Relaxed structures: HfRuI6

In HfRuI6, every I atom was replaced by Cl or Br. Each began in the structure of HfRuI6, and the atoms and the lattice relaxed within its symmetry.

HfRuI6 (P-31m), relaxed in rev-vdW-DF2 (Quantum ESPRESSO) (doubtful: two programs disagree under rev-vdW-DF2):
{"group": "P-31m", "cell": {"a": 7.164, "c": 6.449}, "sites": [["Hf", "1a", 0, 0, 0], ["I", "6k", 0, 0.3165, 0.2638], ["Ru", "1b", 0, 0, 0.5]]}

HfRuI6 (P-31m), relaxed in LDA (GPAW):
{"group": "P-31m", "cell": {"a": 6.932, "c": 6.33}, "sites": [["Hf", "1a", 0, 0, 0], ["I", "6k", 0, 0.3221, 0.265], ["Ru", "1b", 0, 0, 0.5]]}

HfRuCl6 (P-31m), relaxed in rev-vdW-DF2 (Quantum ESPRESSO) (doubtful: two programs disagree under rev-vdW-DF2):
{"group": "P-31m", "cell": {"a": 6.228, "c": 5.848}, "sites": [["Cl", "6k", 0, 0.3133, 0.259], ["Hf", "1a", 0, 0, 0], ["Ru", "1b", 0, 0, 0.5]]}

HfRuCl6 (P-31m), relaxed in LDA (GPAW):
{"group": "P-31m", "cell": {"a": 6.02, "c": 5.754}, "sites": [["Cl", "6k", 0, 0.318, 0.2618], ["Hf", "1a", 0, 0, 0], ["Ru", "1b", 0, 0, 0.5]]}

HfRuBr6 (P-31m), relaxed in rev-vdW-DF2 (Quantum ESPRESSO) (doubtful: two programs disagree under rev-vdW-DF2):
{"group": "P-31m", "cell": {"a": 6.634, "c": 6.047}, "sites": [["Br", "6k", 0, 0.3163, 0.2603], ["Hf", "1a", 0, 0, 0], ["Ru", "1b", 0, 0, 0.5]]}

HfRuBr6 (P-31m), relaxed in LDA (GPAW):
{"group": "P-31m", "cell": {"a": 6.417, "c": 5.941}, "sites": [["Br", "6k", 0, 0.3212, 0.2625], ["Hf", "1a", 0, 0, 0], ["Ru", "1b", 0, 0, 0.5]]}

HfRuBr6 (P-31m), held on the lattice of HfRuI6, relaxed in r2SCAN+rVV10 (VASP) (doubtful: two programs disagree under rev-vdW-DF2):
{"group": "P-31m", "cell": {"a": 7.156, "c": 6.46}, "sites": [["Br", "6k", 0, 0.284, 0.2574], ["Hf", "1a", 0, 0, 0], ["Ru", "1b", 0, 0, 0.5]]}

HfRuBr6 (P-31m), held on the lattice of HfRuI6, relaxed in rev-vdW-DF2 (Quantum ESPRESSO) (doubtful: two programs disagree under rev-vdW-DF2):
{"group": "P-31m", "cell": {"a": 7.164, "c": 6.449}, "sites": [["Br", "6k", 0, 0.2851, 0.2596], ["Hf", "1a", 0, 0, 0], ["Ru", "1b", 0, 0, 0.5]]}

HfRuBr6 (P-31m), held on the lattice of HfRuI6, relaxed in LDA (GPAW):
{"group": "P-31m", "cell": {"a": 6.933, "c": 6.33}, "sites": [["Br", "6k", 0, 0.2887, 0.2624], ["Hf", "1a", 0, 0, 0], ["Ru", "1b", 0, 0, 0.5]]}
